Relaxed structures: P63/mcm Hf5Si3(10-10) on Im-3m W(110)

1 cell of Hf5Si3(10-10) on 6 of W(110), with [0001] along [1-1-1]; the film is strained by +0.3% and −1.4% in the plane and +0.5% along its normal. The learned potential PET-MAD placed the film on the substrate, for up to three pairs of terminations. DFT then relaxed up to 6 Å on each side of the interface, with the rest of the substrate held and the rest of the film rigid, and the same atoms of each slab alone.

The interface (20 Hf, 12 Si and 36 W atoms), relaxed in r2SCAN+rVV10:
68
Lattice="-5.4713 0 0 0 -7.7376 0 0 0 38.4" pbc="T T F"
W -4.559 -6.445 6.645
W -1.823 -6.445 6.645
W -5.47 -3.866 6.645
W -2.735 -3.866 6.645
W -3.647 -1.287 6.645
W -0.911 -1.287 6.645
W -5.47 -7.736 8.796
W -2.734 -7.736 8.796
W -3.646 -5.157 8.796
W -0.911 -5.157 8.796
W -4.558 -2.578 8.796
W -1.823 -2.578 8.796
W -4.559 -6.448 11.024
W -1.824 -6.448 11.024
W -2.736 -3.869 11.024
W 0 -3.869 11.024
W -3.647 -1.29 11.024
W -0.912 -1.29 11.024
W -2.735 -7.736 13.261
W -0.001 -7.734 13.251
W -3.648 -5.159 13.26
W -0.912 -5.159 13.261
W -4.561 -2.582 13.261
W -1.823 -2.583 13.251
W -4.57 -6.439 15.495
W -1.833 -6.438 15.511
W -5.463 -3.879 15.511
W -2.726 -3.878 15.495
W -3.648 -1.29 15.48
W -0.912 -1.29 15.463
W -1.796 -2.55 17.633
W -0.03 -0.03 17.633
W -2.762 -7.704 17.739
W -4.534 -2.613 17.739
W -3.649 -5.159 17.771
W -0.913 -5.159 17.821
Si -4.814 -6.595 19.681
Si -2.484 -3.722 19.681
Hf -3.649 -1.29 20.116
Hf -0.914 -1.29 20.056
Hf -2.147 -6.232 20.4
Hf -5.152 -4.085 20.399
Hf -4.995 -7.014 22.307
Hf -2.305 -3.303 22.307
Si -5.048 -2.151 22.317
Si -2.251 -0.429 22.317
Hf -2.286 -6.139 24.061
Hf -5.015 -4.178 24.061
Hf -3.65 -1.29 24.548
Hf -0.914 -1.29 24.576
Si -5.019 -6.666 24.981
Si -2.282 -3.651 24.981
Si -2.281 -7.52 26.476
Si -5.018 -2.798 26.476
Hf -3.65 -5.159 26.871
Hf -0.915 -5.159 26.872
Hf -2.282 -2.273 27.406
Hf -5.018 -0.306 27.404
Hf -2.284 -7.125 29.108
Hf -5.019 -3.19 29.107
Si -5.018 -6.018 29.157
Si -2.285 -4.3 29.155
Hf -2.288 -2.289 30.955
Hf -5.024 -0.289 30.958
Hf -3.655 -5.154 31.415
Hf -0.919 -5.161 31.413
Si -2.289 -7.497 31.792
Si -5.026 -2.819 31.792

The strained slab of P63/mcm Hf5Si3(10-10) alone (20 Hf and 12 Si atoms), relaxed in r2SCAN+rVV10:
32
Lattice="-5.4713 0 0 0 -7.7376 0 0 0 25.6" pbc="T T F"
Si -5.019 -6.696 6.72
Si -2.283 -3.627 6.72
Hf -3.651 -1.292 7.109
Hf -0.915 -1.293 7.11
Hf -2.283 -6.13 7.621
Hf -5.019 -4.193 7.621
Hf -5.019 -7.075 9.404
Hf -2.283 -3.248 9.404
Si -5.018 -2.155 9.359
Si -2.284 -0.431 9.359
Hf -2.283 -6.147 11.117
Hf -5.018 -4.176 11.117
Hf -3.651 -1.292 11.631
Hf -0.915 -1.293 11.63
Si -5.019 -6.669 12.054
Si -2.283 -3.654 12.054
Si -2.282 -7.523 13.549
Si -5.019 -2.8 13.549
Hf -3.65 -5.162 13.944
Hf -0.915 -5.162 13.945
Hf -2.282 -2.275 14.479
Hf -5.019 -0.308 14.477
Hf -2.285 -7.128 16.181
Si -5.018 -6.02 16.23
Si -2.285 -4.303 16.228
Hf -5.019 -3.193 16.18
Hf -2.288 -2.292 18.028
Hf -5.024 -0.292 18.031
Hf -3.655 -5.156 18.488
Hf -0.92 -5.164 18.486
Si -2.289 -7.5 18.865
Si -5.026 -2.822 18.865

The interface (20 Hf, 12 Si and 36 W atoms), relaxed in r2SCAN+rVV10:
68
Lattice="-5.4713 0 0 0 -7.7376 0 0 0 38.4" pbc="T T F"
W -4.559 -6.445 6.68
W -1.823 -6.445 6.68
W -5.47 -3.866 6.68
W -2.735 -3.866 6.68
W -3.647 -1.287 6.68
W -0.911 -1.287 6.68
W -5.47 -7.736 8.831
W -2.734 -7.736 8.831
W -3.646 -5.157 8.831
W -0.911 -5.157 8.831
W -4.558 -2.578 8.831
W -1.823 -2.578 8.831
W -4.559 -6.448 11.059
W -1.824 -6.448 11.059
W -2.736 -3.869 11.059
W 0 -3.869 11.059
W -3.647 -1.29 11.059
W -0.912 -1.29 11.059
W -3.65 -5.153 13.284
W -0.915 -5.154 13.306
W -4.558 -2.583 13.306
W -1.822 -2.583 13.284
W -2.736 0 13.296
W -0.001 0.001 13.285
W -4.572 -6.432 15.518
W -1.826 -6.427 15.51
W -3.647 -1.308 15.51
W -0.9 -1.304 15.518
W -2.736 -3.868 15.559
W -0.001 -3.868 15.551
W -2.737 -7.736 17.622
W -0.001 -7.736 17.653
W -3.679 -5.12 17.727
W -1.793 -2.613 17.727
W -0.949 -5.22 17.9
W -4.524 -2.513 17.898
Hf -4.144 -6.703 19.942
Hf -1.332 -1.022 19.941
Hf -2.737 -3.863 20.248
Hf -0.002 -3.864 20.311
Si -1.359 -6.193 20.677
Si -4.117 -1.532 20.674
Si -4.095 -5.341 22.271
Si -1.379 -2.384 22.27
Hf -2.738 -7.732 22.601
Hf -0.002 -7.731 22.628
Hf -1.367 -4.845 23.196
Hf -4.108 -2.88 23.195
Si -1.371 -6.893 24.904
Hf -4.105 -5.789 24.905
Hf -1.37 -1.936 24.905
Si -4.105 -0.832 24.904
Hf -1.37 -4.847 26.636
Hf -4.106 -2.878 26.637
Hf -2.738 -7.731 27.17
Hf -0.003 -7.732 27.168
Si -4.104 -5.379 27.572
Si -1.37 -2.347 27.571
Si -1.369 -6.224 29.049
Si -4.103 -1.502 29.047
Hf -2.738 -3.862 29.445
Hf -0.002 -3.862 29.441
Hf -4.106 -6.756 30.046
Hf -1.371 -0.97 30.047
Hf -1.374 -5.735 31.625
Hf -4.104 -1.989 31.622
Si -4.111 -4.707 31.715
Si -1.362 -3.018 31.712

The strained slab of P63/mcm Hf5Si3(10-10) alone (20 Hf and 12 Si atoms), relaxed in r2SCAN+rVV10:
32
Lattice="-5.4713 0 0 0 -7.7376 0 0 0 25.6" pbc="T T F"
Hf -4.111 -6.635 6.923
Hf -1.371 -1.079 6.922
Hf -2.742 -3.858 7.364
Hf -0.006 -3.857 7.367
Si -1.375 -6.232 7.581
Si -4.107 -1.482 7.583
Si -4.11 -5.353 9.259
Si -1.375 -2.362 9.259
Hf -2.741 -7.725 9.579
Hf -0.006 -7.727 9.579
Hf -1.374 -4.859 10.146
Hf -4.11 -2.855 10.146
Si -1.374 -6.888 11.877
Hf -4.109 -5.784 11.877
Hf -1.373 -1.931 11.877
Si -4.108 -0.827 11.877
Hf -1.374 -4.842 13.609
Hf -4.109 -2.873 13.609
Hf -2.742 -7.726 14.142
Hf -0.006 -7.727 14.14
Si -4.107 -5.375 14.545
Si -1.374 -2.342 14.543
Si -1.372 -6.219 16.022
Si -4.106 -1.497 16.02
Hf -2.742 -3.857 16.418
Hf -0.006 -3.858 16.413
Hf -4.109 -6.752 17.018
Hf -1.374 -0.965 17.019
Hf -1.378 -5.73 18.597
Hf -4.107 -1.984 18.595
Si -4.115 -4.702 18.688
Si -1.366 -3.013 18.685

The interface (20 Hf, 12 Si and 36 W atoms), relaxed in r2SCAN+rVV10:
68
Lattice="-5.4713 0 0 0 -7.7376 0 0 0 38.4" pbc="T T F"
W -4.559 -6.445 6.691
W -1.823 -6.445 6.691
W -5.47 -3.866 6.691
W -2.735 -3.866 6.691
W -3.647 -1.287 6.691
W -0.911 -1.287 6.691
W -5.47 -7.736 8.842
W -2.734 -7.736 8.842
W -3.646 -5.157 8.842
W -0.911 -5.157 8.842
W -4.558 -2.578 8.842
W -1.823 -2.578 8.842
W -4.559 -6.448 11.07
W -1.824 -6.448 11.07
W -2.736 -3.869 11.07
W 0 -3.869 11.07
W -3.647 -1.29 11.07
W -0.912 -1.29 11.07
W -2.732 -7.729 13.292
W -3.648 -5.159 13.319
W -0.912 -5.159 13.307
W -4.563 -2.588 13.292
W -1.827 -2.578 13.31
W -5.469 -0.001 13.31
W -4.577 -6.445 15.549
W -2.72 -3.872 15.55
W -3.648 -1.29 15.509
W -0.912 -1.29 15.522
W -1.814 -6.443 15.553
W -0.011 -3.874 15.553
W -4.508 -2.5 17.605
W -2.788 -0.079 17.603
W -3.649 -5.159 17.808
W -0.913 -5.159 17.826
W -0.027 -7.736 17.856
W -1.798 -2.581 17.855
Si -4.962 -6.107 19.884
Si -2.341 -4.21 19.883
Hf -2.161 -7.011 20.046
Hf -5.143 -3.306 20.047
Hf -2.313 -2.272 21.698
Hf -4.991 -0.308 21.697
Hf -3.652 -5.159 22.169
Hf -0.916 -5.159 22.185
Si -2.272 -7.531 22.663
Si -5.033 -2.787 22.663
Si -5.019 -6.667 24.109
Si -2.285 -3.651 24.109
Hf -3.652 -1.29 24.538
Hf -0.917 -1.29 24.548
Hf -2.285 -6.143 25.061
Hf -5.02 -4.174 25.061
Hf -5.02 -7.086 26.793
Hf -2.284 -3.232 26.793
Si -5.019 -2.128 26.793
Si -2.285 -0.452 26.793
Hf -2.288 -6.156 28.513
Hf -5.021 -4.162 28.514
Hf -3.653 -1.288 29.098
Hf -0.917 -1.29 29.097
Si -5.02 -6.644 29.404
Si -2.286 -3.673 29.404
Si -2.283 -7.531 31.083
Si -5.015 -2.785 31.078
Hf -3.653 -5.161 31.311
Hf -0.915 -5.157 31.307
Hf -2.282 -2.381 31.756
Hf -5.025 -0.196 31.756

The strained slab of P63/mcm Hf5Si3(10-10) alone (20 Hf and 12 Si atoms), relaxed in r2SCAN+rVV10:
32
Lattice="-5.4713 0 0 0 -7.7376 0 0 0 25.6" pbc="T T F"
Si -5.022 -5.979 6.885
Si -2.286 -4.341 6.884
Hf -2.286 -7.068 6.996
Hf -5.022 -3.253 6.995
Hf -2.286 -2.27 8.575
Hf -5.021 -0.313 8.575
Hf -3.654 -5.161 9.158
Hf -0.918 -5.16 9.158
Si -2.286 -7.527 9.578
Si -5.022 -2.794 9.577
Si -5.022 -6.673 11.043
Si -2.286 -3.647 11.043
Hf -3.654 -1.291 11.458
Hf -0.918 -1.292 11.459
Hf -2.286 -6.145 11.992
Hf -5.021 -4.176 11.992
Hf -5.021 -7.087 13.724
Hf -2.286 -3.234 13.724
Si -5.021 -2.13 13.724
Si -2.287 -0.453 13.724
Hf -2.289 -6.157 15.444
Hf -5.023 -4.163 15.445
Hf -3.655 -1.289 16.029
Hf -0.919 -1.291 16.028
Si -5.022 -6.645 16.336
Si -2.288 -3.675 16.335
Si -2.285 -7.533 18.015
Si -5.016 -2.787 18.01
Hf -3.654 -5.163 18.242
Hf -0.916 -5.159 18.238
Hf -2.284 -2.383 18.687
Hf -5.026 -0.197 18.687
